Relaxed structures from a DFT study of a regular Hf-O bond near the interface of amorphous HfO2 on amorphous InGaZnO4

They can include metastable forms and reference structures, such as a clean host or a free molecule. Learned potentials proposed many of the starting structures, and made any amorphous part.

A reaction's end (Ga20H2Hf40In20O160Zn20), relaxed in HSE06:
262
Lattice="11 0 0 0 11 0 0 0 26.3517" pbc="T T T"
O 7.827 1.078 0.066
O 6.015 8.438 0.13
In 1.69 9.342 0.23
O 4.329 5.761 0.448
O 5.15 0.103 0.471
Ga 0.844 4.354 0.727
O 3.398 8.307 0.677
In 9.486 2.189 0.878
O 10.377 5.639 0.908
Zn 5.215 2.036 1.004
O 0.178 8 1.118
O 7.644 9.799 1.529
Zn 6.962 7.529 1.608
O 7.17 5.451 1.7
In 4.814 9.58 1.813
In 1.865 1.055 1.908
In 9.688 9.568 1.872
O 0.724 10.317 1.853
O 0.765 2.867 1.999
O 1.829 5.386 1.985
Zn 7.254 0.609 2.073
O 3.632 2.158 2.201
Ga 8.981 5.535 2.249
In 3.613 6.626 2.225
O 8.774 7.473 2.318
O 6.598 2.435 2.366
Ga 0.625 6.78 2.449
O 9.227 3.692 2.638
O 9.237 0.915 2.661
O 5.335 7.768 2.791
O 3.191 10.457 2.823
Zn 2.926 3.789 2.888
Zn 6.181 4.225 2.897
O 1.957 7.836 3.118
O 5.846 10.855 3.396
O 4.492 4.884 3.457
O 10.457 5.946 3.643
Ga 1.621 9.626 3.567
Zn 4.228 0.945 3.705
Zn 8.154 2.459 3.828
In 0.099 3.868 3.794
O 10.297 9.312 3.926
O 1.228 0.606 4.103
O 7.678 5.988 4.527
In 9.122 7.61 4.527
In 10.205 0.386 4.597
O 1.989 4.015 4.589
In 5.798 7.179 4.741
Ga 6.848 10.373 4.83
O 3.683 6.821 4.929
O 6.8 3.261 5.043
O 7.289 8.644 4.974
O 8.195 0.644 5.24
O 10.233 2.636 5.194
O 3.765 1.698 5.41
O 2.071 9.419 5.423
In 3.649 4.819 5.532
Ga 7.285 4.809 5.885
In 2.046 0.596 6.084
Zn 5.468 2.132 6.076
Ga 3.015 8.005 6.112
O 5.998 0.068 6.321
O 5.659 5.607 6.287
O 9.939 7.491 6.465
O 10.984 10.73 6.496
O 4.773 8.445 6.695
Zn 0.408 8.78 6.757
Ga 10.68 3.029 6.94
Ga 7.782 0.936 7.087
O 0.109 4.743 7.425
O 8.372 4.865 7.378
O 1.85 7.408 7.38
Ga 4.908 10.111 7.453
O 1.043 1.895 7.601
O 3.337 4.471 7.552
Ga 9.796 6.069 7.576
O 6.529 2.203 7.71
Zn 5.584 6.949 7.716
O 3.167 10.675 7.685
O 9.245 2.135 7.763
Zn 1.792 5.579 8.075
O 8.501 10.572 8.095
In 10.439 0.367 8.436
O 7.233 7.253 8.663
O 0.632 9.511 8.842
In 7.856 3.421 8.917
O 5.798 10.353 9.008
Zn 2.123 2.21 9.133
Ga 4.277 4.474 9.232
O 4.568 6.379 9.244
Ga 2.421 9.943 9.235
O 10.289 6.641 9.322
In 7.604 9.152 9.259
Zn 5.585 1.327 9.436
O 4.016 2.618 9.505
O 6.179 4.438 9.956
O 3.683 8.843 9.965
O 2.451 5.352 10.079
Ga 10.942 8.289 10.062
O 2.249 0.41 10.277
O 7.247 1.909 10.302
O 10.156 0.891 10.406
In 6.395 6.542 10.519
Ga 3.213 7.084 10.51
O 9.091 3.914 10.571
O 9.328 9.007 10.611
Ga 9.7 5.633 10.77
O 1.437 2.688 10.92
O 1.441 7.834 11.05
O 6.529 8.719 11.063
Ga 4.954 9.764 11.091
O 5.122 0.582 11.273
In 8.39 0.59 11.363
Zn 0.729 0.583 11.51
In 3.482 1.759 11.556
Ga 1.809 4.341 11.59
O 8.247 6.39 11.576
Zn 6.89 3.291 11.704
O 4.599 6.677 11.841
O 0.084 5.126 11.874
O 3.623 3.844 12.021
In 10.013 3.159 12.404
In 8.657 8.423 12.561
O 0.464 9.935 12.563
O 4.247 9.307 12.745
Ga 4.526 5.154 12.836
O 8.155 2.129 12.864
Ga 1.12 8.268 12.936
O 8.191 10.47 13.041
O 6.251 4.488 13.084
O 0.066 1.577 13.191
O 10.46 7.426 13.297
O 2.936 1.004 13.424
Zn 5.543 8.132 13.435
O 1.415 3.94 13.533
O 2.054 6.682 13.488
Zn 7.827 5.737 13.594
O 7.277 7.574 13.779
O 9.491 4.547 13.923
Zn 10.661 10.764 14.033
Hf 0.292 5.644 14.085
Zn 3.295 10.191 14.144
Hf 1.684 2.174 14.463
Hf 7.766 0.944 14.631
O 4.242 5.409 14.648
O 1.851 8.821 14.795
O 5.968 2.284 14.962
Hf 2.978 7.052 15.309
O 4.746 8.003 15.26
Hf 5.699 4.228 15.373
O 9.349 10.985 15.39
O 7.379 5.175 15.527
O 0.969 0.324 15.612
O 6.447 10.845 15.74
O 8.712 2.38 15.759
O 0.371 2.879 15.833
O 10.254 6.013 15.829
O 3.168 2.592 15.913
O 1.688 5.518 15.893
O 3.93 10.43 15.992
Hf 9.152 4.342 16.153
Hf 4.847 1.17 16.257
Hf 10.332 1.307 16.703
Hf 5.639 9.087 16.717
Hf 1.107 9.595 16.767
O 7.353 8.092 16.99
O 2.241 7.792 17.133
O 10.626 8.206 17.173
O 5.45 4.433 17.315
Hf 1.827 3.489 17.416
Hf 0.516 6.383 17.451
H 3.278 0.44 17.598
O 10.822 4.303 17.642
H 3.423 1.176 17.777
O 10.406 10.584 17.847
O 8.256 4.736 17.918
O 4.923 7.457 17.887
O 5.66 1.592 17.974
O 1.035 1.805 18.21
Hf 6.634 6.211 18.164
Hf 8.896 8.808 18.169
O 9.346 2.015 18.342
O 2.167 10.16 18.299
O 1.995 5.297 18.568
O 5.055 9.928 18.56
O 7.869 10.482 18.625
O 3.225 2.831 18.688
Hf 3.445 8.524 19.034
Hf 5.13 3.344 19.135
O 8.025 7.246 19.241
Hf 9.71 3.857 19.306
O 10.482 6.125 19.328
Hf 2.433 0.913 19.641
Hf 9.522 0.454 19.663
O 5.718 5.408 19.71
O 1.566 7.816 19.725
Hf 6.18 0.272 19.791
O 9.885 8.995 19.995
O 6.743 2.508 20.134
O 4.44 1.266 20.335
Hf 1.278 5.814 20.391
O 0.429 0.27 20.554
O 0.371 4.013 20.64
O 8.52 4.825 20.567
O 2.866 9.992 20.605
O 4.165 7.663 20.7
O 9.572 2.265 20.794
O 4.276 3.855 20.913
Hf 9.171 6.736 20.933
O 7.995 0.232 20.983
Hf 0.713 9.184 21.038
O 2.184 2.045 21.348
O 5.901 9.956 21.454
Hf 7.418 3.532 21.723
Hf 4.614 5.769 21.651
O 0.086 7.059 21.755
Hf 0.287 2.267 21.863
O 7.827 7.871 21.883
O 2.472 5.944 21.99
Hf 4.045 2.35 22.326
O 6.463 5.235 22.312
Hf 4.088 9.254 22.252
Hf 7.82 9.818 22.419
O 2 8.72 22.597
O 10.008 9.606 22.567
O 3.962 0.245 22.843
O 6.074 2.424 22.887
O 8.918 5.718 22.885
O 5.032 7.42 23.11
O 8.592 2.965 23.275
O 4.067 4.322 23.26
O 0.539 0.849 23.442
O 0.313 3.422 23.511
Hf 1.474 6.993 23.457
Hf 7.202 6.751 23.575
O 8.456 0.139 24.035
O 7.203 8.785 24.14
O 3.182 2.119 24.292
Hf 9.623 4.455 24.353
Hf 10.341 10.445 24.378
O 3.894 9.292 24.509
O 6.067 0.325 24.572
Hf 7.226 2.032 24.599
O 0.045 6.049 24.604
O 2.9 6.392 24.713
Hf 4.069 0.262 24.868
O 5.845 5.876 24.906
O 0.566 8.656 24.891
Hf 1.143 2.094 24.99
Hf 3.959 4.392 25.207
O 8.448 6.346 25.291
Hf 4.531 7.458 25.332
O 8.201 3.612 25.646
O 5.516 3.083 25.73
Hf 7.233 10.053 25.797
O 10.74 0.841 25.912
O 10.699 3.377 25.935
Hf 10.115 7.299 25.874
O 9.263 9.265 25.894
O 2.213 3.711 26.001
O 2.327 0.4 26.118
Zn 6.851 4.886 26.241

A reaction's end (Ga20H2Hf40In20O160Zn20), relaxed in HSE06:
262
Lattice="11 0 0 0 11 0 0 0 26.3517" pbc="T T T"
O 7.843 1.09 0.071
O 6.021 8.456 0.127
In 1.696 9.355 0.223
O 5.153 0.118 0.469
O 4.33 5.784 0.45
Ga 0.862 4.355 0.719
O 3.402 8.325 0.677
In 9.511 2.193 0.876
O 10.394 5.646 0.904
Zn 5.216 2.046 1.001
O 0.185 8.007 1.109
O 7.655 9.807 1.529
Zn 6.965 7.536 1.601
O 7.179 5.461 1.684
In 4.819 9.594 1.811
O 0.725 10.325 1.848
In 1.871 1.061 1.904
In 9.694 9.563 1.867
O 0.754 2.864 1.987
O 1.836 5.385 1.985
Zn 7.263 0.621 2.072
O 3.634 2.166 2.204
Ga 8.989 5.541 2.237
In 3.613 6.643 2.224
O 8.775 7.475 2.321
O 6.592 2.443 2.374
Ga 0.626 6.78 2.439
O 9.228 3.7 2.629
O 9.236 0.93 2.668
O 5.338 7.778 2.789
O 3.19 10.463 2.825
Zn 2.938 3.802 2.885
Zn 6.179 4.242 2.866
O 1.954 7.839 3.112
O 5.849 10.862 3.393
O 4.501 4.897 3.458
O 10.46 5.947 3.638
Ga 1.616 9.631 3.564
Zn 4.228 0.95 3.707
Zn 8.15 2.472 3.824
In 0.099 3.867 3.788
O 10.297 9.311 3.924
O 1.221 0.608 4.103
O 7.67 5.984 4.529
In 9.117 7.608 4.524
In 10.196 0.387 4.595
O 1.991 4.015 4.582
In 5.793 7.174 4.737
Ga 6.842 10.37 4.83
O 3.675 6.823 4.929
O 7.282 8.639 4.976
O 6.804 3.247 5.062
O 8.189 0.634 5.247
O 10.224 2.642 5.191
O 3.757 1.693 5.415
O 2.06 9.419 5.421
In 3.645 4.821 5.533
Ga 7.275 4.805 5.888
In 2.034 0.595 6.083
Zn 5.461 2.129 6.077
Ga 3.003 8.006 6.111
O 5.987 0.062 6.322
O 5.648 5.605 6.289
O 9.925 7.486 6.467
O 10.969 10.728 6.499
O 4.758 8.443 6.701
Zn 0.392 8.779 6.754
Ga 10.663 3.028 6.939
Ga 7.768 0.932 7.087
O 0.093 4.741 7.427
O 8.352 4.864 7.389
O 1.836 7.409 7.379
Ga 4.891 10.11 7.454
O 1.026 1.893 7.597
O 3.323 4.473 7.552
Ga 9.778 6.065 7.579
O 6.51 2.193 7.72
Zn 5.561 6.944 7.719
O 3.148 10.671 7.688
O 9.229 2.134 7.764
Zn 1.776 5.578 8.069
O 8.48 10.569 8.102
In 10.418 0.364 8.439
O 7.205 7.252 8.675
O 0.606 9.504 8.843
In 7.834 3.415 8.921
O 5.771 10.348 9.018
Zn 2.106 2.2 9.127
Ga 4.253 4.471 9.236
Ga 2.397 9.935 9.233
O 4.545 6.377 9.251
O 10.259 6.635 9.328
In 7.577 9.152 9.264
Zn 5.562 1.325 9.439
O 3.994 2.615 9.506
O 6.153 4.433 9.966
O 3.654 8.838 9.978
O 2.427 5.347 10.081
Ga 10.911 8.285 10.061
O 2.221 0.4 10.275
O 7.224 1.906 10.31
O 10.123 0.885 10.412
In 6.365 6.54 10.526
Ga 3.185 7.078 10.517
O 9.054 3.911 10.584
O 9.298 8.999 10.616
Ga 9.671 5.63 10.78
O 1.421 2.678 10.914
O 1.406 7.825 11.054
O 6.504 8.722 11.077
Ga 4.926 9.766 11.095
O 5.094 0.585 11.281
In 8.357 0.583 11.375
Zn 0.702 0.576 11.514
In 3.45 1.758 11.554
Ga 1.782 4.33 11.586
O 8.214 6.385 11.587
Zn 6.848 3.289 11.706
O 0.058 5.114 11.874
O 4.57 6.678 11.852
O 3.6 3.843 12.026
In 9.958 3.147 12.409
In 8.61 8.41 12.56
O 0.424 9.928 12.571
Ga 4.504 5.15 12.844
O 4.219 9.323 12.756
O 8.084 2.112 12.889
Ga 1.06 8.25 12.931
O 6.228 4.484 13.099
O 8.184 10.463 13.057
O 0.004 1.565 13.182
O 10.414 7.404 13.299
O 2.852 0.983 13.398
Zn 5.5 8.134 13.447
O 1.388 3.915 13.525
O 2.017 6.676 13.492
Zn 7.811 5.737 13.616
O 7.233 7.57 13.794
O 9.461 4.531 13.922
Zn 10.532 10.764 13.995
Hf 0.271 5.614 14.081
Zn 3.157 10.18 14.084
Hf 1.633 2.157 14.474
Hf 7.678 0.954 14.659
O 4.237 5.433 14.656
O 1.801 8.818 14.788
O 5.919 2.299 15.047
Hf 2.95 7.039 15.306
O 4.692 8.058 15.273
Hf 5.7 4.244 15.383
O 9.264 10.968 15.41
O 7.392 5.172 15.547
O 0.902 0.298 15.585
O 6.309 10.837 15.738
O 8.655 2.36 15.767
O 0.285 2.88 15.807
O 10.251 5.979 15.823
O 3.12 2.587 15.896
O 1.685 5.477 15.886
O 3.811 10.449 16.031
Hf 9.163 4.306 16.168
Hf 4.813 1.222 16.444
Hf 10.298 1.288 16.681
Hf 5.708 9.036 16.732
Hf 0.99 9.546 16.738
H 3.205 10.469 16.818
O 7.379 8.034 16.99
O 2.181 7.762 17.102
O 10.561 8.153 17.168
O 5.465 4.434 17.325
Hf 1.854 3.495 17.405
Hf 0.506 6.35 17.452
O 10.836 4.289 17.657
H 3.567 0.877 17.828
O 10.42 10.557 17.835
O 8.274 4.716 17.933
O 4.932 7.432 17.877
O 5.838 1.641 18.021
O 2.225 10.136 18.133
O 1.08 1.801 18.168
Hf 6.659 6.173 18.165
Hf 8.893 8.775 18.21
O 9.369 1.999 18.336
O 5.103 9.925 18.505
O 1.999 5.323 18.563
O 7.888 10.464 18.608
O 3.276 2.934 18.667
Hf 3.456 8.508 19.021
Hf 5.18 3.355 19.169
Hf 9.738 3.833 19.329
O 10.492 6.128 19.337
O 8.024 7.227 19.267
Hf 2.575 0.925 19.439
Hf 9.566 0.439 19.665
O 5.76 5.401 19.725
O 1.577 7.839 19.709
Hf 6.239 0.292 19.778
O 9.895 8.984 20.002
O 6.814 2.539 20.178
O 4.527 1.318 20.302
Hf 1.29 5.82 20.389
O 0.454 0.231 20.53
O 2.937 9.997 20.51
O 0.411 4.014 20.636
O 8.564 4.813 20.591
O 4.185 7.655 20.682
O 9.669 2.226 20.772
O 4.32 3.873 20.936
O 8.029 0.23 20.968
Hf 9.189 6.729 20.953
Hf 0.732 9.202 21.026
O 2.257 2.03 21.257
O 5.932 9.959 21.434
Hf 4.616 5.787 21.667
Hf 0.388 2.218 21.816
Hf 7.407 3.581 21.758
O 0.102 7.063 21.759
O 7.851 7.878 21.896
O 2.485 5.966 21.989
Hf 4.111 9.269 22.218
Hf 4.053 2.347 22.306
O 6.465 5.278 22.331
Hf 7.838 9.827 22.417
O 2.027 8.746 22.564
O 10.017 9.613 22.563
O 3.995 0.246 22.819
O 6.079 2.444 22.912
O 8.922 5.72 22.901
O 5.036 7.448 23.109
O 8.604 2.962 23.261
O 4.065 4.335 23.269
O 0.589 0.826 23.429
O 0.336 3.389 23.483
Hf 1.488 7.022 23.452
Hf 7.214 6.776 23.591
O 8.472 0.152 24.033
O 7.212 8.806 24.139
O 3.188 2.107 24.268
Hf 9.665 4.428 24.323
Hf 10.358 10.454 24.368
O 3.889 9.305 24.503
O 6.081 0.332 24.575
Hf 7.242 2.037 24.595
O 0.059 6.051 24.585
O 2.904 6.412 24.712
Hf 4.082 0.266 24.856
O 5.846 5.896 24.909
O 0.585 8.662 24.876
Hf 1.164 2.096 24.975
Hf 3.979 4.412 25.212
O 8.446 6.383 25.306
Hf 4.532 7.48 25.331
O 8.229 3.622 25.627
O 5.53 3.101 25.737
Hf 7.25 10.065 25.798
O 10.752 0.852 25.898
O 10.722 3.386 25.92
Hf 10.13 7.3 25.86
O 9.282 9.274 25.889
O 2.237 3.708 26
O 2.341 0.408 26.117
Zn 6.884 4.901 26.218
